Relaxed point defects in Al13AsP10Se3 (P3)

Each is one defect in a periodic cell, named by the atoms that it adds and removes. Nearby atoms may have rearranged, and its site needn't be the most stable one. Unless it was free, the lattice is the bulk crystal's, which may come from another functional.

Si in place of one P atom (Al26As2P19Se6Si, charge +1), loosely relaxed in r2SCAN+rVV10:
54
Lattice="5.1187 -8.8658 0 -5.1187 -8.8658 0 0 0 -12.7089" pbc="T T T"
Al 2.21 -11.415 -12.689
Al -1.45 -10.142 -12.69
Al 1.397 -7.627 -12.668
Al -2.175 -6.295 -12.684
Al 0.754 -3.834 -12.674
As -0.001 -17.716 -10.399
P -0.791 -13.921 -10.415
P 2.218 -11.4 -10.334
P -1.472 -10.136 -10.329
P 1.419 -7.629 -10.296
P -2.192 -6.31 -10.306
P 0.749 -3.796 -10.31
Al 0.683 -15.574 -9.679
Al -0.001 -11.842 -9.665
Al -3.664 -10.538 -9.551
Al 2.176 -5.511 -9.571
Al 2.927 -9.288 -9.542
Al -0.774 -8.04 -9.529
Al -1.442 -4.208 -9.534
Se 0.728 -14.726 -7.26
Si 0.244 -12.163 -7.268
P 2.074 -5.579 -7.176
Se -3.675 -10.529 -7.091
Se 2.998 -9.246 -7.094
P -0.838 -8.149 -7.136
P -1.358 -4.213 -7.144
Al 2.314 -11.425 -6.251
Al -1.455 -10.32 -6.259
Al 1.348 -7.665 -6.311
Al -2.095 -6.266 -6.266
Al 0.763 -3.844 -6.303
Al -1.149 -13.848 -6.034
As 0.009 -0.02 -4.225
P 1.441 -7.643 -3.951
P 2.218 -11.408 -3.902
P -1.454 -10.187 -3.919
P -2.203 -6.335 -3.931
P 0.751 -3.825 -3.942
P -0.765 -13.959 -3.782
Al 0.716 -15.727 -3.198
Al -3.701 -10.538 -3.197
Al 2.992 -9.281 -3.193
Al -0.746 -8.046 -3.17
Al -1.445 -4.231 -3.153
Al 0.026 -11.826 -3.119
Al 2.128 -5.539 -3.113
Se 0.708 -15.705 -0.75
P 0.015 -11.814 -0.763
P -0.785 -8.025 -0.789
P 2.161 -5.544 -0.763
P -1.434 -4.205 -0.782
Se -3.714 -10.509 -0.749
Se 3 -9.257 -0.741
Al -0.76 -13.921 -0.046

Si in place of one P atom (Al52As4P39Se12Si, charge -1), relaxed in r2SCAN+rVV10:
108
Lattice="5.1187 -8.8658 -6.3545 -5.1187 -8.8658 6.3545 -10.2373 0 -12.7089" pbc="T T T"
As -5.113 -8.858 -16.89
Al -7.256 -9.281 -15.929
Se -9.519 -15.648 -13.484
P -6.549 -13.048 -13.511
Se -3.685 -10.506 -13.477
Se -7.266 -9.28 -13.481
Se -4.438 -6.839 -13.467
P -8.024 -5.522 -13.505
Al -7.288 -15.151 -12.696
Al -8.068 -11.417 -12.689
Al -8.812 -7.599 -12.688
Al -5.84 -5.036 -12.692
Al -9.466 -3.835 -12.693
As -5.119 -8.869 -10.509
P -7.32 -15.177 -10.346
P -10.957 -13.92 -10.306
P -4.356 -12.664 -10.347
P -8.052 -11.39 -10.34
P -11.69 -10.135 -10.311
P -1.455 -10.133 -10.31
P -8.781 -7.611 -10.32
P -2.207 -6.33 -10.29
P -5.838 -5.058 -10.316
P -9.476 -3.801 -10.323
Al -9.509 -15.657 -9.559
Al -3.682 -10.529 -9.559
Al -7.27 -9.292 -9.556
Al -4.403 -6.801 -9.556
Al -8.798 -1.645 -9.574
Al -6.565 -13.072 -9.546
Al -10.22 -11.815 -9.513
Al -10.975 -8.014 -9.542
Al -0.748 -8.012 -9.53
Al -8.029 -5.504 -9.545
Al -11.676 -4.208 -9.538
Al -5.122 -2.949 -9.516
Si -6.551 -13.051 -7.153
P -11.017 -8.009 -7.162
P -8.03 -5.521 -7.16
P -1.425 -4.184 -7.164
P -5.899 -16.903 -7.146
P -2.88 -14.392 -7.148
P -10.261 -11.799 -7.136
P 0.016 -11.821 -7.143
Se -13.948 -10.504 -7.119
Se -3.637 -10.516 -7.111
Se 2.969 -9.275 -7.119
Se -7.297 -9.244 -7.109
P -0.754 -7.999 -7.143
Se -4.394 -6.806 -7.099
P -5.12 -2.974 -7.135
Al -3.725 -16.447 -6.338
Al -7.3 -15.154 -6.325
Al -0.73 -13.91 -6.334
Al -4.35 -12.709 -6.318
Al -8.064 -11.417 -6.309
Al -11.686 -10.128 -6.328
Al -1.411 -10.124 -6.329
Al -8.839 -7.586 -6.331
Al 1.42 -7.592 -6.328
Al -2.163 -6.273 -6.336
Al -5.863 -5.05 -6.318
Al -9.463 -3.828 -6.344
Al -2.941 -2.561 -6.332
Al -6.541 -1.278 -6.326
As -5.123 -8.869 -4.158
P -3.671 -16.47 -3.961
P -0.72 -13.925 -3.964
P 2.199 -11.398 -3.962
P -11.697 -10.129 -3.959
P -1.448 -10.129 -3.956
P -8.796 -7.601 -3.956
P 1.458 -7.61 -3.958
P -2.192 -6.309 -3.962
P 0.758 -3.803 -3.963
P -2.926 -2.531 -3.959
P -4.343 -12.664 -3.932
P -8.063 -11.377 -3.927
P -5.847 -5.061 -3.95
Al -2.915 -14.365 -3.178
Al -6.569 -13.073 -3.214
Al 0.006 -11.82 -3.179
Al -3.677 -10.519 -3.209
Al -7.281 -9.273 -3.201
Al -10.995 -8.002 -3.176
Al -0.739 -8.011 -3.183
Al -4.401 -6.797 -3.22
Al -8.05 -5.491 -3.176
Al 2.207 -5.5 -3.182
Al -1.444 -4.207 -3.188
Al -5.119 -2.952 -3.172
Al -2.154 -0.408 -3.224
P -2.9 -14.389 -0.79
P -0.003 -11.82 -0.802
Se -3.68 -10.512 -0.751
P -0.757 -8.011 -0.795
Se -4.372 -6.793 -0.765
P -1.421 -4.187 -0.801
Se -7.279 -9.272 -0.744
Al -0.738 -13.896 0.036
Al -4.355 -12.705 0.018
Al -1.425 -10.133 0.032
Al -2.152 -6.282 0.018
Al -2.931 -2.558 0.024
As -5.116 -8.861 2.182
P -2.189 -6.308 2.387
Al -3.68 -10.516 3.137
Al -4.398 -6.791 3.129
